Relaxed structures from a DFT study of an O vacancy near the interface of amorphous SiO2 on monolayer MoS2

They can include metastable forms and reference structures, such as a clean host or a free molecule. Learned potentials proposed many of the starting structures, and made any amorphous part.

A periodic cell (H8Mo16O85S32Si41), relaxed in r2SCAN+rVV10:
182
Lattice="12.6898 0 0 0 10.9897 0 0 0 22.2049" pbc="T T T"
S 0.884 0.08 1.539
S 4.056 0.086 1.54
S 7.227 0.083 1.538
S 10.404 0.077 1.537
S 2.474 2.836 1.535
S 5.645 2.83 1.538
S 8.817 2.826 1.531
S 11.991 2.832 1.521
S 0.892 5.589 1.532
S 4.058 5.577 1.54
S 7.224 5.568 1.54
S 10.403 5.582 1.529
S 5.644 8.327 1.538
S 8.82 8.334 1.535
S 2.481 8.327 1.569
S 11.979 8.325 1.55
Mo 0.887 1.917 3.085
Mo 4.059 1.918 3.093
Mo 7.232 1.914 3.094
Mo 10.406 1.916 3.086
Mo 2.472 4.665 3.096
Mo 5.641 4.658 3.097
Mo 8.822 4.657 3.087
Mo 11.991 4.669 3.076
Mo 0.88 7.411 3.102
Mo 4.065 7.403 3.101
Mo 7.238 7.408 3.083
Mo 10.397 7.408 3.096
Mo 2.473 10.167 3.104
Mo 5.643 10.161 3.098
Mo 8.812 10.155 3.095
Mo 11.989 10.158 3.102
S 10.393 0.083 4.642
S 2.468 2.831 4.65
S 8.823 2.829 4.649
S 11.995 2.85 4.618
S 7.236 5.576 4.645
S 10.402 5.571 4.641
S 5.659 8.318 4.639
S 8.809 8.32 4.648
S 0.885 0.092 4.655
S 4.059 0.095 4.654
S 7.229 0.085 4.655
S 5.646 2.828 4.654
S 0.877 5.576 4.652
S 4.059 5.573 4.658
S 2.473 8.328 4.657
S 11.981 8.324 4.661
H 4.8 8.601 6.972
O 11.737 1.341 7.141
H 10.968 0.77 7.25
H 11.932 6.755 7.345
O 4.54 9.41 7.422
O 11.255 3.954 7.696
H 10.19 8.31 7.688
O 9.622 9.098 7.707
O 11.099 6.634 7.813
O 7.127 9.814 8.01
Si 12.002 2.575 8.162
Si 5.587 10.057 8.47
O 5.147 0.617 8.615
Si 10.915 5.237 8.646
Si 8.362 9.02 8.716
O 2.969 2.143 8.799
O 9.374 5.24 9.142
O 7.983 7.482 9.063
Si 1.415 2.343 9.216
Si 4.436 1.805 9.438
O 5.41 3.084 9.367
O 6.654 5.285 9.417
O 11.338 2.2 9.636
Si 8.06 6.021 9.723
O 0.878 0.889 9.825
O 11.995 5.15 9.844
O 5.518 9.362 9.927
O 8.694 9.738 10.124
Si 5.523 4.449 10.217
O 4.065 5.134 10.216
O 1.299 3.458 10.426
O 11.143 10.69 10.439
Si 12.075 1.02 10.487
O 1.654 6.05 10.476
O 3.703 7.633 10.665
Si 0.587 4.872 10.777
O 4.304 1.515 11.028
Si 3.159 6.18 11.036
Si 9.637 10.629 11.05
O 9.053 1.163 11.127
Si 4.493 8.944 11.086
O 8.139 5.991 11.342
O 3.389 10.103 11.317
O 5.857 4.299 11.805
O 12.352 1.442 12.032
O 10.557 5.917 12.015
Si 3.677 0.498 12.111
O 9.124 3.603 12.186
O 6.944 2.086 12.41
Si 8.568 2.089 12.368
O 0.196 4.99 12.361
Si 9.135 5.228 12.351
O 5.381 8.725 12.429
O 0.695 10.065 12.518
O 9.657 10.026 12.561
O 2.306 1.142 12.665
O 3.165 5.953 12.652
O 12.482 7.6 12.763
Si 0.783 0.657 12.897
Si 11.862 6.119 12.944
Si 6.023 3.263 13.027
O 4.731 0.108 13.289
Si 0.664 8.757 13.463
Si 5.713 9.834 13.572
O 7.245 10.313 13.555
O 9.036 1.293 13.72
O 4.609 2.769 13.657
O 2.188 8.21 13.662
Si 8.804 10.664 13.798
O 8.831 5.571 13.893
Si 2.765 6.732 14.017
O 6.826 3.892 14.299
O 0.415 0.861 14.448
O 11.359 6.004 14.484
O 1.571 6.004 14.869
O 4.105 6.844 14.932
O 0.045 9.253 14.893
O 5.436 9.158 15.005
Si 9.839 6.027 15.069
Si 4.006 2.826 15.167
O 2.754 3.814 15.162
O 9.314 10.062 15.189
O 9.237 7.452 15.54
Si 0.239 10.711 15.584
O 3.515 1.379 15.689
Si 6.706 3.664 15.901
Si 1.76 4.801 15.947
Si 4.758 7.98 15.876
O 5.13 3.41 16.191
O 9.848 4.979 16.299
Si 9.196 8.883 16.282
O 7.543 2.346 16.372
O 0.456 3.939 16.429
O 11.705 0.188 16.484
O 1.589 10.697 16.469
O 7.292 4.908 16.77
O 3.597 8.666 16.773
Si 2.637 0.842 16.937
O 5.886 7.414 16.914
O 7.823 9.143 17.129
O 10.488 8.886 17.236
O 2.421 5.405 17.305
Si 8.763 4.905 17.5
O 9.557 1.128 17.555
O 1.855 2.063 17.648
Si 11.109 0.827 17.833
Si 8.296 2.09 17.798
Si 0.565 3.048 17.809
O 3.616 0.104 17.987
Si 6.626 8.418 17.976
O 11.935 2.188 18.163
Si 3.808 9.491 18.156
O 8.861 3.523 18.332
O 9.074 6.149 18.456
O 5.401 9.348 18.553
H 6.707 0.771 18.712
O 12.628 8.528 18.727
Si 11.104 9.083 18.717
O 7.28 1.516 18.915
Si 2.075 5.242 18.898
O 0.92 4.085 19.003
O 11.186 10.691 19.01
O 2.674 8.944 19.166
O 7.352 7.822 19.292
H 3.894 4.08 19.488
O 1.526 6.614 19.512
Si 8.832 7.222 19.645
Si 1.279 8.205 19.597
O 3.404 4.865 19.74
O 10.058 8.297 19.692
O 8.814 6.545 21.105
O 0.896 8.693 21.085
H 8.04 6.049 21.386
H 1.587 8.661 21.759

A periodic cell (H8Mo16O85S32Si41), relaxed in r2SCAN+rVV10:
182
Lattice="12.6898 0 0 0 10.9897 0 0 0 22.2049" pbc="T T T"
S 0.894 0.105 1.532
S 4.067 0.111 1.533
S 7.237 0.108 1.53
S 10.414 0.102 1.53
S 2.484 2.861 1.528
S 5.655 2.854 1.531
S 8.827 2.851 1.524
S 12.001 2.857 1.514
S 0.902 5.614 1.525
S 4.068 5.601 1.534
S 7.234 5.593 1.533
S 10.414 5.607 1.523
S 5.654 8.352 1.53
S 8.831 8.359 1.527
S 11.99 8.35 1.543
S 2.492 8.352 1.562
Mo 0.897 1.942 3.079
Mo 4.069 1.942 3.087
Mo 7.242 1.939 3.087
Mo 10.416 1.941 3.079
Mo 2.482 4.69 3.089
Mo 5.652 4.683 3.091
Mo 8.832 4.682 3.08
Mo 12.001 4.694 3.07
Mo 0.891 7.436 3.095
Mo 4.076 7.428 3.094
Mo 7.248 7.433 3.075
Mo 10.408 7.433 3.089
Mo 2.484 10.192 3.097
Mo 5.653 10.186 3.09
Mo 8.822 10.18 3.087
Mo 12 10.182 3.095
S 0.896 0.117 4.648
S 4.07 0.119 4.648
S 7.239 0.11 4.647
S 10.402 0.108 4.634
S 2.478 2.855 4.643
S 5.656 2.853 4.647
S 8.833 2.854 4.641
S 12.004 2.875 4.611
S 0.888 5.601 4.645
S 7.247 5.601 4.638
S 10.412 5.596 4.635
S 5.67 8.342 4.631
S 8.819 8.345 4.64
S 4.069 5.598 4.651
S 11.992 8.349 4.654
S 2.484 8.353 4.65
H 4.808 8.597 6.967
O 11.785 1.341 7.134
H 10.973 0.822 7.17
H 11.966 6.758 7.371
O 4.553 9.408 7.417
O 11.275 3.95 7.696
H 10.207 8.298 7.685
O 9.634 9.082 7.697
O 11.124 6.63 7.821
O 7.143 9.803 8.004
Si 12.03 2.574 8.16
Si 5.604 10.049 8.466
O 5.168 0.609 8.615
Si 10.935 5.231 8.649
Si 8.379 9.01 8.709
O 2.991 2.137 8.8
O 9.393 5.234 9.141
O 7.999 7.474 9.063
Si 1.438 2.335 9.218
Si 4.458 1.797 9.438
O 5.432 3.075 9.368
O 6.673 5.276 9.418
O 11.359 2.192 9.63
Si 8.079 6.013 9.723
O 0.899 0.88 9.822
O 12.014 5.137 9.847
O 5.534 9.35 9.921
O 8.713 9.732 10.116
Si 5.543 4.44 10.218
O 4.084 5.124 10.216
O 1.321 3.447 10.431
O 11.162 10.681 10.433
Si 12.094 1.011 10.48
O 1.672 6.04 10.477
O 3.72 7.623 10.664
Si 0.607 4.861 10.78
O 4.325 1.506 11.028
Si 3.178 6.17 11.035
Si 9.655 10.62 11.043
O 9.072 1.155 11.122
Si 4.511 8.934 11.082
O 8.159 5.983 11.342
O 3.408 10.095 11.314
O 5.877 4.291 11.806
O 12.37 1.431 12.026
O 10.577 5.907 12.015
Si 3.696 0.488 12.109
O 9.142 3.594 12.182
O 6.963 2.076 12.407
Si 8.587 2.079 12.364
O 0.216 4.981 12.364
Si 9.155 5.219 12.35
O 5.401 8.716 12.424
O 0.713 10.054 12.515
O 9.674 10.016 12.554
O 2.324 1.132 12.661
O 3.184 5.943 12.651
O 12.501 7.59 12.763
Si 0.801 0.647 12.893
Si 11.881 6.11 12.945
Si 6.043 3.253 13.026
O 4.748 0.097 13.288
Si 0.683 8.748 13.461
Si 5.732 9.824 13.568
O 7.263 10.304 13.55
O 9.055 1.283 13.716
O 4.628 2.759 13.656
O 2.207 8.2 13.659
Si 8.823 10.654 13.792
O 8.85 5.56 13.892
Si 2.784 6.722 14.015
O 6.845 3.881 14.299
O 0.432 0.852 14.444
O 11.377 5.995 14.485
O 1.589 5.995 14.868
O 4.124 6.834 14.931
O 0.064 9.244 14.89
O 5.457 9.147 15.001
Si 9.857 6.016 15.069
Si 4.025 2.817 15.166
O 2.774 3.806 15.161
O 9.334 10.051 15.182
O 9.254 7.441 15.539
Si 0.257 10.703 15.581
O 3.532 1.37 15.687
Si 6.724 3.653 15.901
Si 1.779 4.793 15.946
Si 4.777 7.97 15.873
O 5.149 3.4 16.19
O 9.866 4.969 16.299
Si 9.214 8.874 16.277
O 7.562 2.335 16.372
O 0.475 3.93 16.427
O 11.721 0.18 16.479
O 1.605 10.689 16.467
O 7.31 4.897 16.77
O 3.616 8.658 16.769
Si 2.654 0.833 16.935
O 5.905 7.405 16.912
O 7.841 9.136 17.125
O 10.506 8.878 17.232
O 2.439 5.396 17.305
Si 8.782 4.894 17.5
O 9.575 1.116 17.555
O 1.874 2.054 17.648
Si 11.128 0.817 17.83
Si 8.315 2.079 17.799
Si 0.583 3.039 17.807
O 3.633 0.095 17.985
Si 6.645 8.411 17.972
O 11.954 2.179 18.16
Si 3.827 9.482 18.152
O 8.88 3.512 18.332
O 9.092 6.138 18.456
O 5.42 9.34 18.549
H 6.726 0.76 18.713
O 12.648 8.515 18.718
Si 11.125 9.073 18.711
O 7.298 1.505 18.915
Si 2.092 5.232 18.898
O 0.938 4.076 19.002
O 11.209 10.68 19.005
O 2.693 8.933 19.162
O 7.372 7.815 19.288
H 3.91 4.068 19.487
O 1.546 6.604 19.513
Si 8.851 7.215 19.642
Si 1.297 8.195 19.592
O 3.421 4.854 19.739
O 10.079 8.288 19.687
O 8.832 6.543 21.104
O 0.91 8.688 21.077
H 8.054 6.052 21.387
H 1.6 8.665 21.752

A periodic cell (H8Mo16O85S32Si41, charge +1, net moment 1 μB), relaxed in r2SCAN+rVV10:
182
Lattice="12.6898 0 0 0 10.9897 0 0 0 22.2049" pbc="T T T"
S 0.968 0.083 1.576
S 4.135 0.09 1.582
S 7.3 0.087 1.575
S 10.482 0.079 1.566
S 2.556 2.84 1.574
S 5.721 2.835 1.58
S 8.893 2.827 1.569
S 12.071 2.832 1.557
S 0.974 5.592 1.567
S 4.139 5.584 1.582
S 7.298 5.569 1.579
S 10.477 5.581 1.561
S 2.564 8.332 1.605
S 5.718 8.332 1.574
S 8.894 8.331 1.564
S 12.062 8.326 1.58
Mo 0.965 1.921 3.119
Mo 4.137 1.922 3.132
Mo 7.31 1.917 3.13
Mo 10.485 1.915 3.117
Mo 2.551 4.67 3.13
Mo 5.719 4.662 3.137
Mo 8.897 4.659 3.12
Mo 12.068 4.672 3.106
Mo 0.96 7.415 3.131
Mo 4.145 7.411 3.14
Mo 7.312 7.412 3.114
Mo 10.474 7.409 3.12
Mo 2.553 10.17 3.143
Mo 5.719 10.163 3.135
Mo 8.889 10.155 3.119
Mo 12.067 10.159 3.127
S 12.071 2.852 4.642
S 0.958 0.096 4.683
S 4.139 0.097 4.69
S 7.311 0.086 4.683
S 10.471 0.081 4.66
S 2.546 2.837 4.683
S 5.725 2.831 4.689
S 8.904 2.83 4.678
S 0.956 5.58 4.678
S 4.136 5.579 4.693
S 7.315 5.581 4.677
S 10.481 5.575 4.666
S 2.55 8.331 4.689
S 5.739 8.325 4.678
S 8.889 8.322 4.667
S 12.058 8.326 4.682
O 11.576 1.413 7.098
H 11.101 0.648 7.443
H 4.52 8.408 7.367
O 4.487 9.367 7.426
O 11.236 3.998 7.675
H 10.136 8.287 7.685
O 9.565 9.074 7.668
H 12.045 6.958 7.775
O 11.125 6.686 7.86
O 7.078 9.809 7.98
Si 11.951 2.606 8.152
O 5.097 0.615 8.541
Si 5.542 10.053 8.459
Si 10.896 5.265 8.654
Si 8.311 9.018 8.696
O 2.928 2.143 8.759
O 7.928 7.483 9.05
O 9.342 5.258 9.096
Si 1.379 2.35 9.194
O 5.376 3.072 9.332
Si 4.397 1.796 9.397
O 6.627 5.27 9.395
O 11.302 2.216 9.623
Si 8.025 6.018 9.709
O 0.828 0.892 9.778
O 11.975 5.151 9.844
O 5.49 9.377 9.92
O 8.662 9.747 10.089
Si 5.495 4.431 10.196
O 4.037 5.118 10.189
O 1.273 3.454 10.411
O 11.104 10.703 10.399
Si 12.038 1.031 10.472
O 1.635 6.047 10.455
O 3.701 7.618 10.614
Si 0.57 4.87 10.777
O 4.27 1.483 10.979
Si 3.144 6.174 11.013
Si 9.601 10.633 11.027
O 9.019 1.165 11.107
Si 4.465 8.934 11.076
O 8.12 5.981 11.323
O 3.348 10.08 11.303
O 5.829 4.282 11.78
O 12.327 1.443 12.012
O 10.536 5.901 12.004
Si 3.646 0.482 12.083
O 9.093 3.596 12.174
Si 9.111 5.22 12.343
O 6.914 2.078 12.403
Si 8.537 2.083 12.358
O 0.18 4.99 12.356
O 5.352 8.712 12.416
O 9.629 10.02 12.531
O 0.656 10.062 12.497
O 2.277 1.136 12.63
O 3.151 5.961 12.627
O 12.449 7.596 12.749
Si 0.756 0.652 12.88
Si 11.836 6.114 12.94
Si 5.994 3.258 13.014
O 4.708 0.103 13.254
Si 0.633 8.755 13.445
O 7.221 10.299 13.534
O 4.578 2.764 13.638
O 2.16 8.211 13.633
Si 5.687 9.829 13.554
O 9.012 1.281 13.703
Si 8.78 10.652 13.778
O 8.805 5.569 13.883
Si 2.74 6.736 13.994
O 6.792 3.897 14.282
O 0.394 0.859 14.43
O 11.333 5.996 14.478
O 1.542 6.004 14.837
O 4.075 6.848 14.915
O 0.021 9.252 14.877
O 5.4 9.166 14.99
O 2.726 3.815 15.143
Si 9.813 6.019 15.063
Si 3.975 2.825 15.15
O 9.297 10.048 15.166
O 9.213 7.442 15.539
Si 0.213 10.71 15.569
O 3.484 1.377 15.671
Si 6.674 3.667 15.885
Si 1.728 4.805 15.92
Si 4.727 7.983 15.86
O 5.098 3.411 16.175
O 9.819 4.972 16.295
Si 9.176 8.879 16.268
O 7.512 2.348 16.352
O 0.426 3.942 16.406
O 11.674 0.187 16.464
O 1.558 10.697 16.46
O 7.261 4.907 16.76
O 3.566 8.665 16.762
Si 2.607 0.845 16.922
O 5.859 7.419 16.895
O 7.803 9.145 17.116
O 10.465 8.881 17.23
O 2.384 5.42 17.278
O 9.527 1.127 17.537
Si 8.731 4.897 17.491
O 1.826 2.068 17.631
Si 11.08 0.832 17.811
Si 8.262 2.084 17.778
Si 0.535 3.052 17.786
O 3.585 0.107 17.974
Si 6.6 8.423 17.955
O 11.906 2.192 18.144
Si 3.782 9.495 18.138
O 8.821 3.515 18.327
O 9.045 6.133 18.464
O 5.375 9.352 18.538
H 6.649 0.778 18.66
Si 11.072 9.091 18.711
O 12.593 8.528 18.763
O 7.244 1.497 18.889
Si 2.046 5.246 18.868
O 0.889 4.093 18.98
O 11.159 10.699 18.995
O 2.652 8.947 19.16
H 3.935 4.158 19.337
O 7.322 7.822 19.275
O 1.501 6.61 19.511
Si 8.802 7.229 19.628
Si 1.263 8.201 19.594
O 3.384 4.859 19.696
O 10.02 8.311 19.691
O 8.774 6.566 21.106
O 0.934 8.679 21.11
H 8.077 5.926 21.274
H 1.702 8.783 21.681

A periodic cell (H8Mo16O85S32Si41, charge +2), relaxed in r2SCAN+rVV10:
182
Lattice="12.6898 0 0 0 10.9897 0 0 0 22.2049" pbc="T T T"
S 4.595 2.369 1.996
S 7.81 2.362 2.027
S 3.005 5.102 2.005
S 6.204 5.104 1.993
S 9.397 5.099 2.038
S 12.517 5.093 2.044
S 1.435 7.872 2.005
S 4.603 7.86 1.984
S 7.79 7.869 1.988
S 10.958 7.883 2.002
S 3.005 10.62 2.001
S 6.197 10.614 1.986
S 9.374 10.644 2.038
S 1.404 2.357 2.053
S 10.96 2.369 2.141
S 12.535 10.645 2.051
Mo 6.186 1.458 3.546
Mo 3.022 6.941 3.55
Mo 6.199 6.944 3.536
Mo 4.603 9.699 3.541
Mo 9.344 1.447 3.646
Mo 3.023 1.454 3.574
Mo 1.437 4.198 3.591
Mo 4.607 4.2 3.553
Mo 7.779 4.202 3.572
Mo 9.369 6.956 3.556
Mo 12.545 6.952 3.558
Mo 1.437 9.698 3.576
Mo 7.778 9.695 3.558
Mo 10.952 9.704 3.588
Mo 12.561 1.441 3.665
Mo 10.954 4.222 3.657
S 4.614 2.373 5.116
S 7.719 2.38 5.133
S 3.039 5.122 5.122
S 6.186 5.126 5.111
S 9.328 5.158 5.144
S 12.572 5.155 5.15
S 1.448 7.858 5.118
S 4.614 7.857 5.084
S 7.77 7.857 5.097
S 10.963 7.858 5.097
S 3.032 10.609 5.114
S 6.182 10.619 5.085
S 9.34 10.583 5.15
S 1.482 2.378 5.171
S 12.551 10.568 5.171
S 10.953 2.356 5.266
H 4.475 8.841 7.217
Si 10.702 2.556 7.586
O 9.794 8.765 7.604
O 10.921 4.13 7.652
H 12.411 6.813 7.703
O 4.559 9.696 7.657
O 9.202 2.046 7.764
H 10.442 8.06 7.786
O 7.289 9.498 7.757
O 11.526 6.715 8.071
H 8.97 1.279 8.305
Si 5.923 10.07 8.418
O 5.906 0.705 8.596
O 11.729 1.869 8.62
Si 8.594 9.047 8.624
Si 11.095 5.309 8.763
O 3.612 2.016 9.153
O 5.975 3.247 9.328
O 1.255 0.92 9.372
O 9.637 5.514 9.388
Si 5.214 1.85 9.479
O 6.957 5.636 9.538
O 8.887 10.372 9.524
O 8.384 7.812 9.648
Si 12.368 0.981 9.819
O 12.249 4.825 9.779
O 5.967 9.383 9.887
Si 2.273 2.011 10.005
O 4.338 5.2 9.954
Si 8.357 6.26 10.049
Si 5.842 4.644 10.148
O 11.417 10.691 10.053
O 1.909 6.031 10.231
O 1.672 3.438 10.364
O 3.959 7.722 10.417
Si 0.897 4.844 10.671
Si 9.897 10.853 10.671
Si 3.425 6.249 10.774
O 9.596 1.458 10.851
Si 4.813 8.971 10.915
O 3.779 10.232 10.974
O 5.166 1.486 11.073
O 12.626 1.506 11.386
O 8.437 5.973 11.644
O 2.58 1.361 11.661
O 5.983 4.494 11.746
Si 4.124 0.545 11.841
O 10.958 6.159 11.993
O 9.846 3.713 12.097
O 9.684 10.103 12.087
O 1.167 10.17 12.069
Si 9.103 2.287 12.174
O 7.502 2.499 12.177
O 0.559 5.066 12.246
Si 1.041 0.764 12.312
Si 9.664 5.292 12.45
O 3.481 6.058 12.386
O 5.544 8.809 12.352
O 0.294 7.724 12.499
Si 12.329 6.289 12.847
Si 6.491 3.525 12.922
Si 1.151 8.919 13.136
O 4.703 0.112 13.267
O 7.359 10.575 13.285
O 9.413 1.311 13.438
O 2.658 8.367 13.385
Si 8.976 10.727 13.441
Si 5.883 9.948 13.474
O 5.228 2.825 13.664
Si 3.194 6.865 13.765
O 0.927 1.106 13.855
O 9.567 5.383 14.042
O 7.28 4.312 14.097
O 11.961 6.266 14.424
O 0.515 9.557 14.483
O 2.029 6.137 14.637
O 4.545 6.96 14.657
O 9.538 10.02 14.751
O 5.767 9.299 14.921
O 3.317 3.986 15.015
Si 0.809 0.034 15.122
Si 10.493 6.135 15.126
Si 4.637 3.095 15.165
O 9.701 7.508 15.425
Si 7.295 4.048 15.711
Si 2.258 4.964 15.747
Si 5.122 8.035 15.72
O 2.248 0.004 15.821
O 4.281 1.675 15.82
O 8.058 2.643 16.017
Si 9.571 9.006 16.01
O 12.345 0.526 16.084
O 5.722 3.879 16.086
O 0.969 4.066 16.171
O 10.629 5.246 16.462
O 8.021 5.183 16.613
O 3.93 8.632 16.635
Si 3.151 0.986 16.741
O 6.295 7.464 16.69
O 8.208 9.248 16.874
O 10.921 9.207 16.865
O 10.05 1.266 17.01
O 2.856 5.608 17.11
Si 11.589 1.048 17.423
O 2.209 2.092 17.427
Si 8.796 2.196 17.407
Si 9.398 5.026 17.509
Si 1.009 3.184 17.561
Si 7.036 8.488 17.741
O 3.901 0.082 17.829
O 12.306 2.434 17.855
Si 4.168 9.488 18.005
O 9.37 3.538 18.129
H 7.225 0.756 18.17
O 5.785 9.383 18.324
O 7.779 1.492 18.439
O 0.358 8.746 18.445
Si 11.533 9.325 18.368
O 11.658 10.935 18.613
Si 2.47 5.417 18.697
O 9.589 6.106 18.67
O 1.406 4.181 18.765
O 7.806 7.893 19.02
O 3.07 8.949 19.056
H 4.43 4.496 19.28
O 1.752 6.712 19.3
O 10.469 8.553 19.321
Si 1.603 8.312 19.411
Si 9.295 7.447 19.53
O 3.807 5.166 19.567
O 1.153 8.785 20.889
O 9.271 7.164 21.119
H 8.583 6.584 21.453
H 1.721 8.587 21.637

A periodic cell (H8Mo16O85S32Si41, charge +1, net moment 1 μB), relaxed in r2SCAN+rVV10:
182
Lattice="12.6898 0 0 0 10.9897 0 0 0 22.2049" pbc="T T T"
S 1.51 2.496 1.682
S 4.683 2.497 1.677
S 7.858 2.498 1.679
S 11.034 2.495 1.681
S 3.099 5.239 1.68
S 6.276 5.24 1.68
S 9.443 5.239 1.687
S 12.617 5.24 1.678
S 1.522 7.988 1.7
S 4.687 7.987 1.681
S 7.857 7.992 1.678
S 11.032 7.996 1.673
S 3.096 10.74 1.676
S 6.27 10.738 1.673
S 9.446 10.736 1.673
S 12.617 10.742 1.681
Mo 3.099 1.581 3.235
Mo 6.269 1.58 3.231
Mo 9.443 1.576 3.23
Mo 12.618 1.578 3.243
Mo 1.514 4.327 3.239
Mo 4.687 4.326 3.237
Mo 7.859 4.327 3.243
Mo 11.031 4.33 3.238
Mo 3.103 7.066 3.241
Mo 6.28 7.072 3.234
Mo 9.447 7.079 3.231
Mo 12.614 7.074 3.23
Mo 1.513 9.83 3.24
Mo 4.684 9.827 3.233
Mo 7.859 9.822 3.232
Mo 11.032 9.825 3.236
S 1.514 2.495 4.799
S 4.686 2.493 4.793
S 7.855 2.49 4.792
S 11.026 2.495 4.782
S 3.101 5.237 4.797
S 6.273 5.243 4.795
S 12.618 5.249 4.793
S 9.444 5.25 4.796
S 1.512 7.99 4.793
S 4.691 7.985 4.779
S 7.863 7.991 4.791
S 11.034 7.992 4.78
S 3.098 10.744 4.791
S 6.273 10.743 4.78
S 9.441 10.737 4.79
S 12.614 10.738 4.802
H 4.655 8.92 6.887
H 9.014 1.858 7.027
H 12.102 6.671 7.229
O 4.65 9.714 7.437
O 11.139 4.056 7.619
O 9.895 9.012 7.577
H 10.473 8.234 7.665
O 7.354 9.664 7.737
O 9.532 1.856 7.84
Si 11.052 2.437 7.827
O 11.413 6.683 7.904
Si 5.918 10.074 8.355
Si 8.635 9.089 8.567
O 5.778 0.681 8.663
Si 11.12 5.277 8.679
O 3.518 1.989 9.323
O 9.644 5.376 9.322
O 8.346 7.653 9.254
O 11.57 2.24 9.388
O 5.905 3.19 9.443
O 6.921 5.52 9.512
Si 5.132 1.804 9.587
O 1.117 0.942 9.653
O 12.269 5.014 9.795
O 5.876 9.272 9.766
O 8.84 10.122 9.793
Si 8.351 6.186 9.873
Si 12.268 1.08 10.23
Si 2.193 2.013 10.195
O 4.326 5.143 10.152
Si 5.84 4.591 10.255
O 11.354 10.75 10.288
O 1.925 6.034 10.404
O 1.594 3.442 10.54
O 3.971 7.667 10.618
Si 0.846 4.884 10.759
Si 9.809 10.812 10.84
Si 4.845 8.954 10.939
O 9.396 1.388 11.017
Si 3.428 6.205 10.968
O 3.794 10.201 11.054
O 5.149 1.443 11.182
O 8.418 6.082 11.494
O 2.584 1.335 11.845
O 12.614 1.476 11.806
O 6.069 4.484 11.856
Si 4.118 0.499 11.953
O 10.9 6.159 12.009
O 9.653 3.747 12.162
Si 8.995 2.276 12.312
O 0.476 5.07 12.338
O 5.68 8.862 12.329
O 1.197 10.14 12.291
O 9.7 10.109 12.304
O 7.387 2.392 12.406
Si 9.543 5.36 12.393
Si 1.109 0.725 12.59
O 3.459 5.998 12.585
O 0.238 7.715 12.671
Si 12.229 6.277 12.921
Si 6.4 3.477 13.067
Si 1.125 8.875 13.327
O 4.705 0.051 13.372
O 7.374 10.63 13.45
Si 5.932 9.928 13.534
O 9.414 1.367 13.606
O 2.631 8.318 13.565
Si 8.991 10.776 13.617
O 5.055 2.838 13.731
O 9.31 5.577 13.964
Si 3.148 6.816 13.951
O 1.127 1.018 14.151
O 7.159 4.196 14.306
O 11.785 6.209 14.477
O 0.49 9.497 14.688
O 1.947 6.139 14.825
O 4.493 6.907 14.856
O 5.824 9.19 14.94
O 9.516 10.065 14.943
Si 10.288 6.124 15.119
Si 4.466 3.012 15.245
O 3.213 3.997 15.168
Si 0.755 10.947 15.369
O 9.585 7.505 15.572
O 4 1.572 15.788
Si 5.135 8.028 15.833
Si 7.139 3.895 15.903
Si 2.169 4.962 15.93
O 12.187 0.53 16.153
O 7.956 2.528 16.245
O 5.571 3.654 16.248
Si 9.525 9.006 16.154
O 2.041 10.873 16.318
O 0.889 4.054 16.36
O 10.376 5.106 16.368
O 3.98 8.737 16.715
O 7.806 5.074 16.797
O 6.28 7.474 16.848
Si 3.058 0.971 16.952
O 10.9 9.156 16.977
O 8.185 9.268 17.051
O 9.973 1.205 17.276
O 2.77 5.598 17.297
Si 9.267 4.976 17.549
Si 11.538 0.999 17.569
Si 8.725 2.153 17.639
O 2.218 2.154 17.655
Si 0.951 3.18 17.753
Si 7.024 8.487 17.906
O 3.977 0.154 17.987
O 12.276 2.372 18.013
Si 4.187 9.539 18.12
O 9.312 3.534 18.273
H 7.178 0.748 18.51
O 0.359 8.645 18.464
Si 11.545 9.256 18.462
O 5.784 9.388 18.5
O 9.579 6.134 18.603
O 7.728 1.504 18.727
O 11.703 10.859 18.723
Si 2.41 5.393 18.89
O 1.285 4.208 18.953
O 3.046 8.978 19.109
O 7.803 7.874 19.174
O 10.481 8.506 19.433
H 4.263 4.278 19.493
O 1.797 6.727 19.528
Si 1.593 8.327 19.491
Si 9.309 7.388 19.591
O 3.742 5.047 19.733
O 1.078 8.923 20.895
O 9.358 6.972 21.143
H 8.767 6.287 21.464
H 1.471 8.631 21.725
